Relaxed structures from a DFT study of S at the Σ9 (114)[1-10] symmetric tilt grain boundary in fcc Ir

They can include metastable forms and reference structures, such as a clean host or a free molecule. Learned potentials proposed many of the starting structures, and made any amorphous part.

A slab (Ir200S), relaxed in r2SCAN with the first 36 atoms held:
201
Lattice="10.8752 0 0 5.4376 11.5349 0 0 0 35.73" pbc="T T F"
Ir 2.04 4.224 15.573
Ir 4.759 4.224 15.573
Ir 7.477 4.224 15.573
Ir 10.196 4.224 15.573
Ir 6.118 8.422 16.151
Ir 8.837 8.422 16.151
Ir 11.555 8.422 16.151
Ir 14.274 8.422 16.151
Ir 2.04 1.862 16.715
Ir 4.759 1.862 16.715
Ir 7.477 1.862 16.715
Ir 10.196 1.862 16.715
Ir 4.759 6.303 17.214
Ir 7.477 6.303 17.214
Ir 10.196 6.303 17.214
Ir 12.915 6.303 17.214
Ir 4.759 9.906 17.844
Ir 7.477 9.906 17.844
Ir 10.196 9.906 17.844
Ir 12.915 9.906 17.844
Ir 3.399 4.138 17.882
Ir 6.118 4.138 17.882
Ir 8.837 4.138 17.882
Ir 11.555 4.138 17.882
Ir 0.68 0.536 18.513
Ir 3.399 0.536 18.513
Ir 6.118 0.536 18.513
Ir 8.837 0.536 18.513
Ir 6.118 7.629 19.012
Ir 8.837 7.629 19.012
Ir 11.555 7.629 19.012
Ir 14.274 7.629 19.012
Ir 2.04 2.655 19.575
Ir 4.759 2.655 19.575
Ir 7.477 2.655 19.575
Ir 10.196 2.655 19.575
Ir 3.4 1.843 6.5
Ir 6.119 1.843 6.5
Ir 8.838 1.843 6.5
Ir 11.557 1.843 6.5
Ir 7.479 11.048 7.016
Ir 10.198 11.048 7.016
Ir 12.917 11.048 7.016
Ir 15.636 11.048 7.016
Ir 2.041 4.012 7.609
Ir 4.76 4.012 7.609
Ir 7.479 4.012 7.609
Ir 10.197 4.012 7.609
Ir 6.119 8.863 7.998
Ir 8.838 8.863 7.998
Ir 11.557 8.863 7.998
Ir 14.275 8.863 7.998
Ir 2.04 1.548 8.663
Ir 4.759 1.548 8.663
Ir 7.478 1.548 8.663
Ir 10.197 1.548 8.663
Ir 3.401 6.061 8.781
Ir 6.12 6.061 8.781
Ir 8.839 6.061 8.781
Ir 11.558 6.061 8.781
Ir 7.479 10.557 9.518
Ir 10.198 10.557 9.518
Ir 12.916 10.557 9.518
Ir 15.635 10.557 9.518
Ir 3.4 3.508 9.86
Ir 6.119 3.508 9.86
Ir 8.837 3.508 9.86
Ir 11.556 3.508 9.86
Ir 4.758 7.959 10.164
Ir 7.477 7.959 10.163
Ir 10.196 7.959 10.163
Ir 12.915 7.959 10.163
Ir 0.681 0.903 10.875
Ir 3.4 0.903 10.875
Ir 6.119 0.903 10.875
Ir 8.838 0.903 10.875
Ir 4.759 5.463 11.095
Ir 7.477 5.463 11.095
Ir 10.196 5.463 11.095
Ir 12.915 5.463 11.095
Ir 6.118 9.916 11.723
Ir 8.837 9.916 11.723
Ir 11.556 9.916 11.724
Ir 14.275 9.916 11.724
Ir 2.04 2.856 12.109
Ir 4.759 2.856 12.109
Ir 7.478 2.856 12.109
Ir 10.197 2.856 12.109
Ir 6.119 7.391 12.469
Ir 8.837 7.391 12.469
Ir 11.556 7.391 12.469
Ir 14.275 7.391 12.469
Ir 2.041 0.29 13.168
Ir 4.76 0.29 13.168
Ir 7.478 0.29 13.168
Ir 10.197 0.29 13.168
Ir 3.399 4.801 13.34
Ir 6.118 4.801 13.339
Ir 8.837 4.801 13.34
Ir 11.555 4.801 13.34
Ir 4.759 9.324 14.005
Ir 7.478 9.324 14.005
Ir 10.197 9.324 14.005
Ir 12.915 9.324 14.006
Ir 3.4 2.228 14.402
Ir 6.118 2.228 14.401
Ir 8.837 2.228 14.402
Ir 11.556 2.228 14.401
Ir 4.759 6.699 14.641
Ir 7.478 6.699 14.641
Ir 10.196 6.699 14.641
Ir 12.915 6.699 14.641
Ir 6.117 11.208 15.567
Ir 8.835 11.208 15.566
Ir 11.555 11.208 15.568
Ir 14.274 11.208 15.566
Ir 4.759 5.441 20.164
Ir 7.476 5.442 20.165
Ir 10.194 5.438 20.157
Ir 12.915 5.439 20.158
Ir 6.118 9.987 20.153
Ir 8.836 9.987 20.154
Ir 11.555 9.987 20.154
Ir 14.274 9.987 20.154
Ir 0.68 0.929 21.083
Ir 3.398 0.93 21.083
Ir 6.118 0.931 21.085
Ir 8.838 0.93 21.083
Ir 4.758 7.995 21.327
Ir 7.479 7.995 21.328
Ir 10.198 7.994 21.326
Ir 12.913 7.994 21.325
Ir 3.4 3.554 21.722
Ir 6.119 3.558 21.72
Ir 8.837 3.554 21.722
Ir 11.556 3.555 21.721
Ir 7.477 10.569 22.388
Ir 10.196 10.567 22.387
Ir 12.915 10.567 22.387
Ir 15.634 10.57 22.388
Ir 3.396 6.056 22.559
Ir 6.119 6.058 22.563
Ir 8.842 6.056 22.559
Ir 11.556 6.059 22.561
Ir 2.041 1.625 23.255
Ir 4.76 1.621 23.254
Ir 7.477 1.621 23.254
Ir 10.197 1.625 23.255
Ir 6.119 8.628 23.623
Ir 8.834 8.621 23.612
Ir 11.556 8.626 23.622
Ir 14.279 8.621 23.612
Ir 4.757 4.144 24.004
Ir 7.48 4.144 24.004
Ir 2.042 4.15 24
Ir 10.195 4.15 24
Ir 6.118 11.229 24.631
Ir 8.84 11.229 24.634
Ir 11.556 11.225 24.629
Ir 14.271 11.229 24.634
Ir 4.761 6.667 24.848
Ir 7.477 6.667 24.848
Ir 10.194 6.676 24.854
Ir 12.919 6.676 24.854
Ir 3.4 2.19 25.562
Ir 6.118 2.193 25.554
Ir 8.837 2.19 25.562
Ir 11.556 2.199 25.559
Ir 4.752 9.268 25.862
Ir 7.485 9.268 25.863
Ir 10.206 9.276 25.886
Ir 12.907 9.277 25.887
Ir 3.404 4.786 26.209
Ir 6.119 4.792 26.204
Ir 8.836 4.787 26.21
Ir 11.557 4.785 26.193
Ir 2.039 0.298 26.939
Ir 4.76 0.297 26.941
Ir 7.481 0.297 26.942
Ir 10.201 0.298 26.939
Ir 6.119 7.316 27.062
Ir 8.85 7.318 27.067
Ir 11.556 7.296 27.057
Ir 14.262 7.317 27.067
Ir 2.044 3.109 27.732
Ir 4.763 3.093 27.722
Ir 7.476 3.093 27.722
Ir 10.195 3.111 27.733
Ir 6.12 9.781 28.113
Ir 8.792 9.795 28.103
Ir 14.323 9.794 28.103
Ir 11.557 9.844 28.19
Ir 3.408 5.283 28.722
Ir 6.12 5.268 28.71
Ir 8.833 5.284 28.722
Ir 11.558 5.254 28.694
Ir 4.784 7.598 29.232
Ir 7.454 7.597 29.232
Ir 10.16 7.587 29.289
Ir 12.954 7.586 29.289
S 11.557 9.067 30.356

A slab (Ir200S), relaxed in r2SCAN with the first 36 atoms held:
201
Lattice="10.8752 0 0 5.4376 11.5349 0 0 0 35.73" pbc="T T F"
Ir 2.04 4.224 15.573
Ir 4.759 4.224 15.573
Ir 7.477 4.224 15.573
Ir 10.196 4.224 15.573
Ir 6.118 8.422 16.151
Ir 8.837 8.422 16.151
Ir 11.555 8.422 16.151
Ir 14.274 8.422 16.151
Ir 2.04 1.862 16.715
Ir 4.759 1.862 16.715
Ir 7.477 1.862 16.715
Ir 10.196 1.862 16.715
Ir 4.759 6.303 17.214
Ir 7.477 6.303 17.214
Ir 10.196 6.303 17.214
Ir 12.915 6.303 17.214
Ir 4.759 9.906 17.844
Ir 7.477 9.906 17.844
Ir 10.196 9.906 17.844
Ir 12.915 9.906 17.844
Ir 3.399 4.138 17.882
Ir 6.118 4.138 17.882
Ir 8.837 4.138 17.882
Ir 11.555 4.138 17.882
Ir 0.68 0.536 18.513
Ir 3.399 0.536 18.513
Ir 6.118 0.536 18.513
Ir 8.837 0.536 18.513
Ir 6.118 7.629 19.012
Ir 8.837 7.629 19.012
Ir 11.555 7.629 19.012
Ir 14.274 7.629 19.012
Ir 2.04 2.655 19.575
Ir 4.759 2.655 19.575
Ir 7.477 2.655 19.575
Ir 10.196 2.655 19.575
Ir 3.401 1.842 6.5
Ir 6.12 1.842 6.5
Ir 8.839 1.842 6.5
Ir 11.557 1.842 6.5
Ir 7.48 11.046 7.016
Ir 10.199 11.046 7.016
Ir 12.918 11.046 7.016
Ir 15.636 11.046 7.016
Ir 2.042 4.01 7.608
Ir 4.76 4.01 7.608
Ir 7.479 4.01 7.608
Ir 10.198 4.01 7.608
Ir 6.12 8.861 7.997
Ir 8.838 8.862 7.997
Ir 11.557 8.862 7.997
Ir 14.276 8.862 7.997
Ir 2.041 1.547 8.662
Ir 4.759 1.547 8.663
Ir 7.478 1.547 8.663
Ir 10.197 1.547 8.663
Ir 3.401 6.059 8.78
Ir 6.12 6.059 8.78
Ir 8.839 6.059 8.78
Ir 11.558 6.059 8.78
Ir 7.479 10.555 9.517
Ir 10.198 10.555 9.517
Ir 12.917 10.555 9.517
Ir 15.635 10.555 9.517
Ir 3.4 3.507 9.859
Ir 6.119 3.507 9.859
Ir 8.838 3.507 9.859
Ir 11.557 3.507 9.859
Ir 4.759 7.958 10.163
Ir 7.478 7.958 10.163
Ir 10.197 7.958 10.163
Ir 12.915 7.958 10.163
Ir 0.681 0.902 10.874
Ir 3.4 0.902 10.874
Ir 6.119 0.902 10.874
Ir 8.838 0.902 10.874
Ir 4.759 5.462 11.094
Ir 7.478 5.462 11.095
Ir 10.197 5.462 11.094
Ir 12.915 5.462 11.094
Ir 6.119 9.915 11.723
Ir 8.838 9.915 11.723
Ir 11.556 9.915 11.723
Ir 14.275 9.915 11.723
Ir 2.041 2.855 12.109
Ir 4.759 2.855 12.109
Ir 7.478 2.855 12.109
Ir 10.197 2.855 12.109
Ir 6.119 7.39 12.469
Ir 8.838 7.39 12.469
Ir 11.556 7.39 12.469
Ir 14.275 7.39 12.469
Ir 2.041 0.29 13.168
Ir 4.76 0.29 13.168
Ir 7.478 0.289 13.168
Ir 10.197 0.29 13.168
Ir 3.399 4.8 13.339
Ir 6.118 4.8 13.339
Ir 8.837 4.8 13.339
Ir 11.555 4.8 13.339
Ir 4.759 9.323 14.005
Ir 7.478 9.323 14.004
Ir 10.197 9.323 14.005
Ir 12.916 9.323 14.005
Ir 3.4 2.228 14.401
Ir 6.119 2.228 14.401
Ir 8.837 2.228 14.401
Ir 11.556 2.228 14.401
Ir 4.759 6.699 14.641
Ir 7.478 6.699 14.641
Ir 10.196 6.699 14.641
Ir 12.915 6.699 14.641
Ir 6.118 11.207 15.566
Ir 8.836 11.207 15.567
Ir 11.555 11.207 15.567
Ir 14.274 11.207 15.567
Ir 4.758 5.438 20.165
Ir 7.476 5.437 20.155
Ir 10.196 5.437 20.164
Ir 12.914 5.44 20.163
Ir 6.119 9.986 20.152
Ir 8.835 9.986 20.152
Ir 11.556 9.986 20.154
Ir 14.274 9.986 20.154
Ir 0.682 0.928 21.084
Ir 3.398 0.928 21.084
Ir 6.117 0.928 21.083
Ir 8.838 0.928 21.083
Ir 4.752 7.992 21.327
Ir 7.478 7.992 21.329
Ir 10.204 7.992 21.327
Ir 12.915 7.993 21.327
Ir 3.399 3.554 21.724
Ir 6.118 3.551 21.721
Ir 8.837 3.552 21.721
Ir 11.557 3.554 21.724
Ir 7.477 10.57 22.388
Ir 10.196 10.565 22.388
Ir 12.915 10.566 22.388
Ir 15.634 10.566 22.389
Ir 8.843 6.05 22.557
Ir 3.396 6.058 22.565
Ir 6.113 6.05 22.557
Ir 11.56 6.058 22.566
Ir 2.04 1.625 23.253
Ir 4.757 1.619 23.255
Ir 7.478 1.617 23.252
Ir 10.198 1.619 23.255
Ir 6.129 8.61 23.596
Ir 8.827 8.61 23.596
Ir 11.555 8.628 23.628
Ir 14.276 8.628 23.628
Ir 2.04 4.148 24.005
Ir 4.758 4.145 24.004
Ir 7.478 4.143 24.002
Ir 10.197 4.145 24.004
Ir 6.118 11.221 24.633
Ir 8.837 11.221 24.633
Ir 11.555 11.223 24.637
Ir 14.275 11.223 24.637
Ir 7.478 6.667 24.844
Ir 4.757 6.674 24.857
Ir 10.199 6.674 24.857
Ir 12.916 6.671 24.861
Ir 3.397 2.189 25.566
Ir 6.114 2.193 25.551
Ir 8.841 2.193 25.551
Ir 11.557 2.189 25.566
Ir 4.753 9.269 25.875
Ir 7.478 9.268 25.865
Ir 10.203 9.269 25.874
Ir 12.916 9.275 25.888
Ir 3.401 4.785 26.216
Ir 6.121 4.788 26.205
Ir 8.837 4.788 26.206
Ir 11.556 4.785 26.216
Ir 2.042 0.284 26.938
Ir 4.759 0.282 26.941
Ir 7.48 0.341 26.915
Ir 10.2 0.282 26.942
Ir 6.114 7.312 27.059
Ir 8.842 7.312 27.059
Ir 11.554 7.313 27.072
Ir 14.277 7.313 27.072
Ir 2.041 3.085 27.723
Ir 4.763 3.092 27.724
Ir 7.478 3.078 27.719
Ir 10.194 3.093 27.724
Ir 6.124 9.77 28.113
Ir 8.835 9.768 28.114
Ir 11.518 9.833 28.191
Ir 14.315 9.831 28.191
Ir 3.396 5.276 28.727
Ir 6.122 5.255 28.709
Ir 8.837 5.254 28.709
Ir 11.563 5.276 28.726
Ir 4.813 7.525 29.247
Ir 10.143 7.526 29.247
Ir 7.478 7.604 29.222
Ir 12.916 7.564 29.276
S 12.917 9.777 29.99

A slab (Ir200S), relaxed in r2SCAN with the first 36 atoms held:
201
Lattice="10.8752 0 0 5.4376 11.5349 0 0 0 35.73" pbc="T T F"
Ir 2.04 4.224 15.573
Ir 4.759 4.224 15.573
Ir 7.477 4.224 15.573
Ir 10.196 4.224 15.573
Ir 6.118 8.422 16.151
Ir 8.837 8.422 16.151
Ir 11.555 8.422 16.151
Ir 14.274 8.422 16.151
Ir 2.04 1.862 16.715
Ir 4.759 1.862 16.715
Ir 7.477 1.862 16.715
Ir 10.196 1.862 16.715
Ir 4.759 6.303 17.214
Ir 7.477 6.303 17.214
Ir 10.196 6.303 17.214
Ir 12.915 6.303 17.214
Ir 4.759 9.906 17.844
Ir 7.477 9.906 17.844
Ir 10.196 9.906 17.844
Ir 12.915 9.906 17.844
Ir 3.399 4.138 17.882
Ir 6.118 4.138 17.882
Ir 8.837 4.138 17.882
Ir 11.555 4.138 17.882
Ir 0.68 0.536 18.513
Ir 3.399 0.536 18.513
Ir 6.118 0.536 18.513
Ir 8.837 0.536 18.513
Ir 6.118 7.629 19.012
Ir 8.837 7.629 19.012
Ir 11.555 7.629 19.012
Ir 14.274 7.629 19.012
Ir 2.04 2.655 19.575
Ir 4.759 2.655 19.575
Ir 7.477 2.655 19.575
Ir 10.196 2.655 19.575
S 2.041 0.76 5.062
Ir 3.453 1.908 6.442
Ir 11.505 1.909 6.443
Ir 6.14 1.859 6.5
Ir 8.817 1.859 6.5
Ir 7.479 10.907 6.913
Ir 10.25 11.024 7.028
Ir 12.917 11.045 7.012
Ir 15.584 11.025 7.028
Ir 2.041 4.024 7.619
Ir 4.767 4.002 7.602
Ir 7.479 4.023 7.611
Ir 10.19 4.003 7.602
Ir 6.12 8.884 7.992
Ir 8.837 8.884 7.992
Ir 11.557 8.857 8.003
Ir 14.275 8.857 8.004
Ir 2.04 1.534 8.661
Ir 4.751 1.538 8.652
Ir 7.478 1.545 8.668
Ir 10.204 1.539 8.652
Ir 3.4 6.059 8.777
Ir 6.126 6.075 8.791
Ir 8.833 6.075 8.791
Ir 11.558 6.059 8.777
Ir 7.478 10.574 9.528
Ir 10.198 10.56 9.523
Ir 12.916 10.556 9.522
Ir 15.635 10.56 9.523
Ir 3.398 3.503 9.854
Ir 6.119 3.503 9.854
Ir 8.836 3.503 9.854
Ir 11.558 3.503 9.854
Ir 4.76 7.959 10.17
Ir 7.477 7.962 10.166
Ir 10.195 7.959 10.169
Ir 12.915 7.955 10.168
Ir 0.686 0.907 10.865
Ir 3.396 0.906 10.865
Ir 6.122 0.9 10.884
Ir 8.835 0.899 10.884
Ir 4.754 5.457 11.09
Ir 7.477 5.458 11.094
Ir 10.2 5.457 11.09
Ir 12.915 5.459 11.096
Ir 6.116 9.916 11.733
Ir 8.839 9.916 11.733
Ir 11.558 9.913 11.724
Ir 14.272 9.913 11.725
Ir 2.04 2.855 12.11
Ir 4.761 2.857 12.107
Ir 7.478 2.861 12.107
Ir 10.194 2.857 12.107
Ir 6.119 7.39 12.468
Ir 8.837 7.39 12.468
Ir 11.557 7.388 12.473
Ir 14.274 7.388 12.473
Ir 2.041 0.29 13.165
Ir 4.756 0.292 13.168
Ir 7.478 0.293 13.166
Ir 10.201 0.293 13.168
Ir 3.399 4.799 13.34
Ir 6.117 4.803 13.339
Ir 8.838 4.803 13.339
Ir 11.555 4.799 13.34
Ir 4.76 9.322 14
Ir 7.478 9.325 14.01
Ir 10.196 9.321 13.999
Ir 12.916 9.323 14.005
Ir 3.399 2.228 14.401
Ir 6.118 2.228 14.402
Ir 8.837 2.228 14.402
Ir 11.556 2.229 14.401
Ir 4.759 6.699 14.643
Ir 7.477 6.698 14.642
Ir 10.196 6.699 14.642
Ir 12.915 6.698 14.643
Ir 6.116 11.209 15.568
Ir 8.837 11.209 15.569
Ir 11.555 11.208 15.564
Ir 14.273 11.207 15.564
Ir 4.758 5.439 20.159
Ir 7.476 5.44 20.159
Ir 10.195 5.44 20.159
Ir 12.914 5.439 20.16
Ir 6.117 9.987 20.154
Ir 8.836 9.987 20.154
Ir 11.555 9.987 20.154
Ir 14.274 9.987 20.154
Ir 0.68 0.93 21.085
Ir 3.399 0.93 21.085
Ir 6.118 0.93 21.085
Ir 8.837 0.93 21.084
Ir 4.759 7.993 21.326
Ir 7.477 7.993 21.326
Ir 10.196 7.994 21.326
Ir 12.915 7.993 21.326
Ir 3.4 3.555 21.721
Ir 6.119 3.555 21.721
Ir 8.837 3.555 21.721
Ir 11.556 3.555 21.721
Ir 7.477 10.567 22.386
Ir 10.196 10.567 22.386
Ir 12.915 10.567 22.387
Ir 15.633 10.567 22.386
Ir 3.4 6.056 22.559
Ir 6.119 6.056 22.558
Ir 8.837 6.056 22.559
Ir 11.556 6.056 22.559
Ir 2.04 1.622 23.257
Ir 4.759 1.622 23.257
Ir 7.478 1.622 23.257
Ir 10.197 1.622 23.257
Ir 6.118 8.622 23.617
Ir 8.837 8.622 23.617
Ir 11.556 8.622 23.617
Ir 14.275 8.622 23.617
Ir 2.04 4.146 24.003
Ir 4.759 4.146 24.003
Ir 7.478 4.146 24.003
Ir 10.197 4.146 24.003
Ir 6.118 11.228 24.631
Ir 8.837 11.228 24.631
Ir 11.555 11.228 24.631
Ir 14.274 11.228 24.631
Ir 4.759 6.669 24.852
Ir 7.478 6.669 24.852
Ir 10.197 6.669 24.852
Ir 12.916 6.669 24.852
Ir 3.399 2.19 25.563
Ir 6.118 2.19 25.563
Ir 8.837 2.19 25.563
Ir 11.555 2.19 25.563
Ir 4.759 9.274 25.867
Ir 7.478 9.274 25.867
Ir 10.197 9.274 25.867
Ir 12.915 9.274 25.867
Ir 3.401 4.787 26.209
Ir 6.119 4.787 26.209
Ir 8.838 4.787 26.209
Ir 11.557 4.787 26.209
Ir 2.042 0.291 26.945
Ir 4.761 0.291 26.945
Ir 7.479 0.291 26.945
Ir 10.198 0.291 26.945
Ir 6.118 7.314 27.063
Ir 8.837 7.314 27.063
Ir 11.556 7.314 27.063
Ir 14.275 7.314 27.063
Ir 2.041 3.094 27.729
Ir 4.76 3.094 27.729
Ir 7.478 3.094 27.729
Ir 10.197 3.094 27.728
Ir 6.119 9.777 28.118
Ir 8.838 9.777 28.118
Ir 11.557 9.777 28.118
Ir 14.276 9.777 28.118
Ir 3.401 5.279 28.71
Ir 6.12 5.279 28.71
Ir 8.839 5.279 28.71
Ir 11.558 5.279 28.71
Ir 4.76 7.609 29.226
Ir 7.479 7.609 29.226
Ir 10.197 7.609 29.226
Ir 12.916 7.609 29.226

A slab (Ir200S), relaxed in r2SCAN with the first 36 atoms held:
201
Lattice="10.8752 0 0 5.4376 11.5349 0 0 0 35.73" pbc="T T F"
Ir 2.04 4.224 15.573
Ir 4.759 4.224 15.573
Ir 7.477 4.224 15.573
Ir 10.196 4.224 15.573
Ir 6.118 8.422 16.151
Ir 8.837 8.422 16.151
Ir 11.555 8.422 16.151
Ir 14.274 8.422 16.151
Ir 2.04 1.862 16.715
Ir 4.759 1.862 16.715
Ir 7.477 1.862 16.715
Ir 10.196 1.862 16.715
Ir 4.759 6.303 17.214
Ir 7.477 6.303 17.214
Ir 10.196 6.303 17.214
Ir 12.915 6.303 17.214
Ir 4.759 9.906 17.844
Ir 7.477 9.906 17.844
Ir 10.196 9.906 17.844
Ir 12.915 9.906 17.844
Ir 3.399 4.138 17.882
Ir 6.118 4.138 17.882
Ir 8.837 4.138 17.882
Ir 11.555 4.138 17.882
Ir 0.68 0.536 18.513
Ir 3.399 0.536 18.513
Ir 6.118 0.536 18.513
Ir 8.837 0.536 18.513
Ir 6.118 7.629 19.012
Ir 8.837 7.629 19.012
Ir 11.555 7.629 19.012
Ir 14.274 7.629 19.012
Ir 2.04 2.655 19.575
Ir 4.759 2.655 19.575
Ir 7.477 2.655 19.575
Ir 10.196 2.655 19.575
S 6.12 11.477 5.254
Ir 6.12 1.837 6.509
Ir 3.458 1.922 6.505
Ir 8.781 1.922 6.505
Ir 11.557 1.881 6.485
Ir 7.584 10.976 6.929
Ir 15.532 10.978 6.929
Ir 10.201 11.043 7.015
Ir 12.915 11.043 7.015
Ir 2.039 3.997 7.591
Ir 4.756 4.03 7.613
Ir 7.482 4.03 7.613
Ir 10.199 3.997 7.592
Ir 6.119 8.828 8.024
Ir 8.841 8.854 7.995
Ir 11.557 8.86 8.002
Ir 14.273 8.854 7.995
Ir 2.051 1.536 8.658
Ir 4.757 1.545 8.668
Ir 7.48 1.546 8.668
Ir 10.186 1.536 8.659
Ir 3.402 6.074 8.789
Ir 6.12 6.073 8.775
Ir 8.838 6.074 8.789
Ir 11.558 6.074 8.782
Ir 7.476 10.562 9.506
Ir 10.196 10.557 9.523
Ir 12.918 10.557 9.523
Ir 15.639 10.562 9.506
Ir 11.556 3.508 9.85
Ir 3.393 3.507 9.856
Ir 6.118 3.51 9.856
Ir 8.844 3.507 9.856
Ir 4.758 7.967 10.173
Ir 7.478 7.967 10.173
Ir 10.198 7.962 10.169
Ir 12.914 7.962 10.169
Ir 0.681 0.894 10.862
Ir 3.398 0.901 10.874
Ir 6.119 0.9 10.877
Ir 8.841 0.901 10.874
Ir 4.757 5.456 11.092
Ir 7.479 5.456 11.092
Ir 10.199 5.458 11.089
Ir 12.912 5.458 11.089
Ir 8.83 9.916 11.719
Ir 11.556 9.917 11.723
Ir 14.282 9.916 11.718
Ir 6.119 9.91 11.755
Ir 2.039 2.854 12.106
Ir 4.759 2.857 12.106
Ir 7.478 2.857 12.106
Ir 10.198 2.854 12.106
Ir 6.118 7.386 12.47
Ir 8.838 7.39 12.471
Ir 11.556 7.391 12.473
Ir 14.274 7.39 12.471
Ir 2.039 0.292 13.166
Ir 4.757 0.291 13.171
Ir 7.481 0.291 13.171
Ir 10.198 0.292 13.166
Ir 3.398 4.801 13.338
Ir 6.118 4.8 13.34
Ir 8.838 4.801 13.338
Ir 11.556 4.799 13.339
Ir 4.756 9.322 14.007
Ir 7.481 9.322 14.007
Ir 10.195 9.321 13.998
Ir 12.917 9.321 13.999
Ir 3.399 2.229 14.401
Ir 6.118 2.228 14.401
Ir 8.838 2.229 14.401
Ir 11.556 2.228 14.4
Ir 4.758 6.697 14.642
Ir 7.479 6.697 14.642
Ir 10.197 6.697 14.643
Ir 12.914 6.697 14.643
Ir 6.117 11.211 15.571
Ir 8.838 11.206 15.569
Ir 11.555 11.208 15.559
Ir 14.272 11.205 15.569
Ir 4.758 5.44 20.16
Ir 7.477 5.44 20.161
Ir 10.195 5.439 20.161
Ir 12.914 5.438 20.161
Ir 6.117 9.986 20.154
Ir 8.836 9.987 20.154
Ir 11.555 9.987 20.154
Ir 14.274 9.987 20.154
Ir 0.68 0.93 21.085
Ir 3.399 0.93 21.085
Ir 6.118 0.93 21.085
Ir 8.837 0.93 21.085
Ir 4.759 7.993 21.327
Ir 7.478 7.993 21.327
Ir 10.196 7.993 21.326
Ir 12.915 7.992 21.326
Ir 3.4 3.554 21.722
Ir 6.118 3.554 21.722
Ir 8.837 3.554 21.722
Ir 11.556 3.555 21.722
Ir 7.477 10.567 22.387
Ir 10.196 10.566 22.387
Ir 12.915 10.566 22.387
Ir 15.633 10.567 22.387
Ir 3.4 6.055 22.56
Ir 6.119 6.055 22.56
Ir 8.837 6.055 22.56
Ir 11.556 6.055 22.56
Ir 2.04 1.621 23.258
Ir 4.759 1.621 23.258
Ir 7.478 1.621 23.258
Ir 10.197 1.621 23.258
Ir 6.118 8.621 23.618
Ir 8.837 8.621 23.618
Ir 11.556 8.621 23.618
Ir 14.275 8.621 23.618
Ir 2.04 4.145 24.004
Ir 4.759 4.145 24.004
Ir 7.478 4.145 24.004
Ir 10.197 4.145 24.004
Ir 6.118 11.227 24.632
Ir 8.837 11.227 24.632
Ir 11.556 11.227 24.632
Ir 14.274 11.227 24.632
Ir 4.76 6.668 24.853
Ir 7.478 6.668 24.853
Ir 10.197 6.668 24.853
Ir 12.916 6.668 24.853
Ir 3.399 2.189 25.564
Ir 6.118 2.189 25.564
Ir 8.837 2.189 25.564
Ir 11.555 2.189 25.564
Ir 4.759 9.273 25.868
Ir 7.478 9.273 25.868
Ir 10.197 9.273 25.868
Ir 12.916 9.273 25.868
Ir 3.401 4.786 26.21
Ir 6.119 4.786 26.21
Ir 8.838 4.786 26.21
Ir 11.557 4.786 26.21
Ir 2.042 0.29 26.946
Ir 4.761 0.29 26.946
Ir 7.479 0.29 26.946
Ir 10.198 0.29 26.946
Ir 6.119 7.313 27.065
Ir 8.837 7.313 27.065
Ir 11.556 7.313 27.065
Ir 14.275 7.313 27.065
Ir 2.041 3.092 27.73
Ir 4.76 3.092 27.73
Ir 7.478 3.092 27.73
Ir 10.197 3.092 27.73
Ir 6.119 9.776 28.119
Ir 8.838 9.776 28.119
Ir 11.557 9.776 28.119
Ir 14.276 9.776 28.119
Ir 3.401 5.277 28.711
Ir 6.12 5.277 28.712
Ir 8.839 5.277 28.711
Ir 11.558 5.277 28.711
Ir 4.76 7.608 29.228
Ir 7.479 7.607 29.228
Ir 10.198 7.608 29.228
Ir 12.916 7.608 29.228
